Relaxed structures: R-3m YOF(0001) on Fm-3m PbS(111)

8 cells of YOF(0001) on 6 of PbS(111), with [1-210] along [1-21]; the film is strained by −3.9% and −3.9% in the plane and +4.1% along its normal. The learned potential PET-MAD placed the film on the substrate, for up to three pairs of terminations. DFT then relaxed up to 6 Å on each side of the interface, with the rest of the substrate held and the rest of the film rigid, and the same atoms of each slab alone.

The strained slab of R-3m YOF(0001) alone (48 F, 48 O and 48 Y atoms), relaxed in r2SCAN+rVV10:
144
Lattice="0 7.2804 0 -12.6099 0 0 0 0 32" pbc="T T F"
F -12.465 1.174 6.856
F -6.16 1.174 6.856
F -9.313 2.994 6.858
F -3.008 2.994 6.858
F -12.465 4.814 6.857
F -6.16 4.815 6.857
F -9.313 6.634 6.856
F -3.008 6.634 6.856
Y -10.364 1.174 7.998
Y -4.059 1.174 7.998
Y -7.211 2.994 7.998
Y -0.906 2.994 7.998
Y -10.364 4.814 7.998
Y -4.059 4.814 7.998
Y -7.212 6.634 7.998
Y -0.907 6.634 7.997
O -8.262 1.174 8.622
O -1.957 1.174 8.622
O -11.414 2.994 8.623
O -5.109 2.994 8.623
O -8.262 4.814 8.622
O -1.957 4.814 8.622
O -11.415 6.634 8.622
O -5.11 6.634 8.622
O -10.364 1.175 10.312
O -4.059 1.175 10.312
O -7.212 2.994 10.312
O -0.907 2.994 10.312
O -10.364 4.814 10.312
O -4.059 4.814 10.312
O -7.211 6.634 10.313
O -0.907 6.635 10.313
Y -8.262 1.174 10.934
Y -1.958 1.174 10.935
Y -11.415 2.994 10.934
Y -5.11 2.995 10.934
Y -8.263 4.815 10.935
Y -1.958 4.815 10.934
Y -11.415 6.635 10.934
Y -5.11 6.635 10.934
F -12.466 1.174 12.043
F -6.16 1.174 12.043
F -9.313 2.994 12.043
F -3.008 2.994 12.043
F -12.466 4.814 12.043
F -6.161 4.815 12.043
F -9.313 6.635 12.043
F -3.008 6.635 12.043
F -8.264 1.174 13.429
F -1.959 1.174 13.429
F -11.417 2.994 13.429
F -5.112 2.994 13.429
F -8.264 4.814 13.429
F -1.959 4.814 13.429
F -11.417 6.634 13.429
F -5.112 6.634 13.429
Y -12.468 1.174 14.539
Y -6.163 1.174 14.539
Y -9.316 2.994 14.539
Y -3.01 2.994 14.539
Y -12.468 4.814 14.539
Y -6.163 4.814 14.539
Y -9.316 6.634 14.539
Y -3.01 6.634 14.539
O -10.367 1.173 15.152
O -4.062 1.173 15.152
O -7.215 2.994 15.152
O -0.91 2.994 15.152
O -10.367 4.814 15.152
O -4.062 4.814 15.152
O -7.215 6.634 15.152
O -0.91 6.634 15.152
O -12.468 1.174 16.877
O -6.163 1.174 16.877
O -9.315 2.994 16.877
O -3.01 2.994 16.877
O -12.468 4.814 16.877
O -6.163 4.814 16.877
O -9.315 6.635 16.877
O -3.01 6.635 16.877
Y -10.366 1.174 17.491
Y -4.061 1.174 17.491
Y -7.213 2.994 17.491
Y -0.908 2.994 17.491
Y -10.366 4.814 17.491
Y -4.061 4.814 17.491
Y -7.213 6.635 17.491
Y -0.908 6.635 17.491
F -8.264 1.174 18.6
F -1.959 1.174 18.6
F -11.417 2.994 18.6
F -5.112 2.994 18.6
F -8.264 4.814 18.6
F -1.959 4.814 18.6
F -11.417 6.634 18.6
F -5.112 6.634 18.6
F -10.366 1.174 19.965
F -4.061 1.174 19.965
F -7.213 2.994 19.965
F -0.908 2.994 19.965
F -10.366 4.814 19.965
F -4.061 4.814 19.965
F -7.213 6.634 19.965
F -0.908 6.634 19.965
Y -8.264 1.174 21.085
Y -1.959 1.174 21.085
Y -11.416 2.994 21.085
Y -5.111 2.994 21.085
Y -8.264 4.814 21.085
Y -1.959 4.814 21.085
Y -11.416 6.635 21.085
Y -5.111 6.635 21.085
O -12.468 1.174 21.702
O -6.163 1.174 21.702
O -9.315 2.994 21.702
O -3.01 2.994 21.702
O -12.468 4.814 21.702
O -6.163 4.814 21.702
O -9.315 6.634 21.702
O -3.01 6.634 21.702
O -8.264 1.173 23.399
O -1.959 1.173 23.399
O -11.416 2.993 23.399
O -5.111 2.993 23.399
O -8.264 4.813 23.399
O -1.959 4.813 23.399
O -11.416 6.633 23.399
O -5.111 6.633 23.399
Y -12.467 1.173 24.026
Y -6.162 1.173 24.026
Y -9.315 2.993 24.026
Y -3.01 2.993 24.026
Y -12.467 4.813 24.026
Y -6.162 4.813 24.026
Y -9.315 6.633 24.026
Y -3.01 6.633 24.026
F -10.365 1.174 25.167
F -4.06 1.174 25.167
F -7.213 2.994 25.167
F -0.908 2.994 25.167
F -10.365 4.815 25.167
F -4.06 4.815 25.167
F -7.213 6.635 25.167
F -0.908 6.635 25.167
